Relaxed crystal structures

Tl2Mo9S11 (R-3c), relaxed in r2SCAN:
{"group": "R-3c", "cell": {"a": 9.405, "c": 35.395}, "sites": [["Tl", "12c", 0, 0, 0.0515], ["Mo", "18e", 0.1659, 0, 0.25], ["Mo", "36f", 0.0088, 0.1664, 0.8136], ["S", "12c", 0, 0, 0.1342], ["S", "18e", 0.6963, 0, 0.25], ["S", "36f", 0.0206, 0.3764, 0.8584]]}

CuMo3S4 (P-1), relaxed in r2SCAN:
{"group": "P-1", "cell": {"a": 6.455, "b": 6.556, "c": 6.579, "alpha": 97.42, "beta": 92.54, "gamma": 96.87}, "sites": [["Cu", "2i", 0.1584, 0.9397, 0.9062], ["Mo", "2i", 0.2254, 0.4069, 0.5444], ["Mo", "2i", 0.4071, 0.535, 0.2231], ["Mo", "2i", 0.543, 0.2206, 0.4005], ["S", "2i", 0.3701, 0.1396, 0.7156], ["S", "2i", 0.1396, 0.714, 0.3849], ["S", "2i", 0.7283, 0.3808, 0.1222], ["S", "2i", 0.2034, 0.1905, 0.1979]]}

VMo2S4 (C2/m), relaxed in r2SCAN:
{"group": "I2/m", "cell": {"a": 5.961, "b": 3.256, "c": 11.946, "beta": 93.45}, "sites": [["V", "2a", 0, 0, 0], ["Mo", "4i", 0.9418, 0, 0.2571], ["S", "4i", 0.3387, 0, 0.3616], ["S", "4i", 0.3396, 0, 0.8913]]}

Mo2S3 (P21/m), relaxed in r2SCAN:
{"group": "P2_1/m", "cell": {"a": 6.139, "b": 3.208, "c": 8.695, "beta": 102.68}, "sites": [["Mo", "2e", 0.3148, 0.25, 0.011], ["Mo", "2e", 0.1072, 0.25, 0.6232], ["S", "2e", 0.5042, 0.25, 0.8044], ["S", "2e", 0.9706, 0.25, 0.1578], ["S", "2e", 0.7266, 0.25, 0.5142]]}

TaMo3S6 (Pm), relaxed in r2SCAN:
{"group": "Pm", "cell": {"a": 6.111, "b": 3.282, "c": 8.763, "beta": 103.45}, "sites": [["Ta", "1a", 0.3148, 0, 0.011], ["Mo", "1b", 0.675, 0.5, 0.9904], ["Mo", "1a", 0.1081, 0, 0.62], ["Mo", "1b", 0.8897, 0.5, 0.3842], ["S", "1a", 0.5079, 0, 0.8024], ["S", "1b", 0.4897, 0.5, 0.2029], ["S", "1a", 0.9626, 0, 0.1633], ["S", "1b", 0.0273, 0.5, 0.8438], ["S", "1a", 0.7237, 0, 0.5141], ["S", "1b", 0.2744, 0.5, 0.4905]]}

V2Mo5S13 (R3), relaxed in LDA:
{"group": "R3", "cell": {"a": 11.289, "c": 17.851}, "sites": [["V", "3a", 0, 0, 0.168], ["V", "9b", 0.5381, 0.1542, 0.0052], ["Mo", "3a", 0, 0, 0.0041], ["Mo", "9b", 0.2327, 0.9265, 0.0047], ["Mo", "9b", 0.769, 0.0779, 0.005], ["Mo", "9b", 0.463, 0.8478, 0.0053], ["S", "3a", 0, 0, 0.7533], ["S", "3a", 0, 0, 0.5899], ["S", "9b", 0.1307, 0.1835, 0.0908], ["S", "9b", 0.128, 0.1791, 0.9179], ["S", "9b", 0.3654, 0.1054, 0.0903], ["S", "9b", 0.3652, 0.1066, 0.9194], ["S", "9b", 0.5881, 0.0303, 0.09], ["S", "9b", 0.5888, 0.0307, 0.9199], ["S", "9b", 0.283, 0.7958, 0.0914], ["S", "9b", 0.2816, 0.7966, 0.9186]]}

VMo3S7 (R3), relaxed in r2SCAN:
{"group": "R3", "cell": {"a": 8.51, "c": 19.229}, "sites": [["V", "3a", 0, 0, 0.1667], ["V", "3a", 0, 0, 0.005], ["Mo", "9b", 0.2848, 0.854, 0.0066], ["Mo", "9b", 0.7084, 0.142, 0.0046], ["S", "3a", 0, 0, 0.752], ["S", "3a", 0, 0, 0.5904], ["S", "9b", 0.2388, 0.0501, 0.0845], ["S", "9b", 0.2341, 0.0466, 0.9276], ["S", "9b", 0.5233, 0.9056, 0.086], ["S", "9b", 0.5201, 0.9005, 0.9249]]}

Ti2Mo5S13 (R3), relaxed in LDA:
{"group": "R3", "cell": {"a": 11.458, "c": 17.399}, "sites": [["Ti", "3a", 0, 0, 0.166], ["Ti", "9b", 0.2316, 0.9291, -0.0117], ["Mo", "3a", 0, 0, -0.0101], ["Mo", "9b", 0.54, 0.1554, -0.0122], ["Mo", "9b", 0.7674, 0.0789, -0.0116], ["Mo", "9b", 0.4614, 0.8457, -0.0154], ["S", "3a", 0, 0, 0.7427], ["S", "3a", 0, 0, 0.566], ["S", "9b", 0.1313, 0.1833, 0.0765], ["S", "9b", 0.1282, 0.1769, 0.9022], ["S", "9b", 0.362, 0.1048, 0.0761], ["S", "9b", 0.3607, 0.1058, 0.9002], ["S", "9b", 0.5863, 0.0236, 0.0743], ["S", "9b", 0.5911, 0.0288, 0.8993], ["S", "9b", 0.283, 0.7949, 0.0724], ["S", "9b", 0.2786, 0.805, 0.8994]]}

Ti2Mo5S13 (R3), relaxed in r2SCAN:
{"group": "R3", "cell": {"a": 11.688, "c": 18.326}, "sites": [["Ti", "3a", 0, 0, 0.166], ["Ti", "9b", 0.2318, 0.9291, -0.0086], ["Mo", "3a", 0, 0, -0.0054], ["Mo", "9b", 0.5404, 0.1555, -0.0084], ["Mo", "9b", 0.7675, 0.0791, -0.0073], ["Mo", "9b", 0.4617, 0.8461, -0.0125], ["S", "3a", 0, 0, 0.7418], ["S", "3a", 0, 0, 0.5744], ["S", "9b", 0.1304, 0.1816, 0.0777], ["S", "9b", 0.1283, 0.1764, 0.9111], ["S", "9b", 0.3625, 0.1048, 0.0754], ["S", "9b", 0.3612, 0.1062, 0.9085], ["S", "9b", 0.5859, 0.023, 0.0735], ["S", "9b", 0.5922, 0.0294, 0.9075], ["S", "9b", 0.283, 0.7947, 0.0702], ["S", "9b", 0.2801, 0.8012, 0.9045]]}

V2Mo5S13 (R3), relaxed in r2SCAN:
{"group": "R3", "cell": {"a": 11.512, "c": 18.798}, "sites": [["V", "3a", 0, 0, 0.167], ["V", "9b", 0.2331, 0.9256, 0.0057], ["Mo", "3a", 0, 0, 0.0068], ["Mo", "9b", 0.5384, 0.1541, 0.0063], ["Mo", "9b", 0.7691, 0.0778, 0.0067], ["Mo", "9b", 0.4632, 0.8479, 0.0058], ["S", "3a", 0, 0, 0.7554], ["S", "3a", 0, 0, 0.5904], ["S", "9b", 0.1278, 0.1851, 0.087], ["S", "9b", 0.1264, 0.1818, 0.9263], ["S", "9b", 0.3567, 0.0989, 0.0871], ["S", "9b", 0.3564, 0.1001, 0.9252], ["S", "9b", 0.5891, 0.026, 0.0886], ["S", "9b", 0.5911, 0.0276, 0.9239], ["S", "9b", 0.2822, 0.7978, 0.0857], ["S", "9b", 0.2822, 0.7959, 0.9235]]}

Ti2Mo5S13 (P63/m), relaxed in r2SCAN:
{"group": "P6_3/m", "cell": {"a": 11.67, "c": 12.233}, "sites": [["Ti", "2b", 0, 0, 0], ["Ti", "6h", 0.8953, 0.2605, 0.25], ["Mo", "2d", "2/3", "1/3", 0.25], ["Mo", "6h", 0.2053, 0.4884, 0.25], ["Mo", "6h", 0.4335, 0.4101, 0.25], ["Mo", "6h", 0.1286, 0.1809, 0.25], ["S", "4f", "1/3", "2/3", 0.1249], ["S", "12i", 0.7958, 0.5114, 0.1255], ["S", "12i", 0.0267, 0.4387, 0.1251], ["S", "12i", 0.2552, 0.3595, 0.1256], ["S", "12i", 0.9472, 0.1303, 0.1234]]}
